Relaxed surfaces of GaAlB2O6 (R-3)

Miller indices refer to the conventional cell with roughly a = 4.5 Å, c = 14.0 Å. A slab's termination, or an adsorbate's site, needn't be the most stable one. Unless it was free, the lattice is the bulk crystal's, which may come from another functional.

A (10-14) slab (4 Al, 8 B, 4 Ga and 24 O atoms), relaxed in r2SCAN:
40
Lattice="4.5188 0 0 0 6.9935 0 0 0 23.4067" pbc="T T F"
O 0.818 2.533 7.038
O 3.755 6.015 6.975
O 1.326 0.006 7.661
B 0.065 3.415 7.696
O 3.182 3.394 7.668
B 4.446 6.944 7.658
Al 2.169 1.741 7.91
Ga 2.337 5.228 7.897
O 3.752 0.87 8.489
O 0.686 4.367 8.56
O 1.588 1.993 9.64
O 2.994 5.49 9.695
Ga 4.485 1.128 10.358
B 2.257 2.916 10.418
O 3.632 2.938 10.388
Al 0.026 4.629 10.368
O 0.887 6.349 10.377
B 2.26 6.378 10.45
O 2.91 0.299 11.238
O 1.546 3.805 11.176
O 0.713 1.423 12.23
O 3.869 4.928 12.169
Al 2.234 0.598 13.039
B 0.003 2.312 12.989
O 3.146 2.289 13.019
Ga 2.293 4.1 13.048
B 4.518 5.843 12.957
O 1.372 5.872 13.03
O 3.785 6.731 13.711
O 0.672 3.234 13.767
O 1.574 0.861 14.847
O 3.026 4.357 14.918
Ga 4.441 0 15.51
Al 0.09 3.487 15.497
B 2.195 1.812 15.71
O 3.596 1.833 15.739
O 0.934 5.221 15.746
B 2.332 5.277 15.749
O 1.442 2.694 16.369
O 3.023 6.206 16.432

A (2-1-16) slab (7 Al, 14 B, 7 Ga and 42 O atoms), relaxed in r2SCAN:
70
Lattice="6.9935 0 0 -2.9198 7.2618 0 0 0 25.2546" pbc="T T F"
O 3.204 2.495 6.642
B 2.38 1.447 7.104
O 1.019 1.765 7.209
O 1.527 4.737 7.533
O 2.945 0.318 7.569
Al 0.614 3.305 7.848
Ga 4.185 3.133 7.949
O -1.102 3.946 7.855
O -2.213 6.033 8.108
B -1.186 5.272 8.445
B 2.343 5.193 8.48
O 2.307 6.495 8.961
O 3.199 4.257 9.134
Al 3.48 0.017 9.226
O 4.47 1.724 9.194
O -0.266 5.556 9.448
Ga 4.103 7.124 9.452
O 0.801 3.03 9.674
O 1.708 0.829 9.777
B 1.701 2.114 10.208
B 5.285 2.099 10.23
O 6.167 1.181 10.732
O 5.225 3.406 10.665
O 4.346 5.895 10.919
Al 3.466 4.217 11.006
Ga 0 4.269 10.998
O 2.626 2.519 11.147
O 3.773 0 11.243
O 1.777 5.066 11.305
B 1.749 6.366 11.776
B -1.763 6.314 11.88
O 1.123 0.339 12.353
O -0.836 5.425 12.364
O 0.3 2.877 12.472
Ga 2.92 1.174 12.627
Al 6.417 1.174 12.627
O 2.619 6.733 12.783
O 4.716 2.009 12.901
O 3.755 4.184 12.891
B 4.682 3.295 13.374
B 1.171 3.244 13.478
O 1.143 4.543 13.949
O 2.067 2.348 14.012
O 0.294 7.091 14.108
Al -0.546 5.393 14.249
O -1.426 3.715 14.335
Ga 2.92 5.341 14.256
O -0.328 1.167 14.523
O -2.305 6.204 14.589
B 0.554 0.249 15.024
B 4.139 0.234 15.047
O 4.132 1.519 15.478
O 2.119 6.579 15.581
Ga 5.81 2.486 15.803
O 3.186 4.054 15.807
Al 2.36 2.331 16.028
O 1.37 0.624 16.061
O -0.279 5.353 16.121
O 0.613 3.114 16.294
B 4.106 4.338 16.809
B 0.577 4.417 16.775
O 5.133 3.576 17.146
Ga -1.265 6.477 17.305
O 4.022 5.664 17.4
Al 2.306 6.305 17.407
O 2.895 2.031 17.686
O 1.393 4.872 17.722
O 4.821 0.583 18.046
B 3.459 0.901 18.15
O -0.284 7.115 18.613
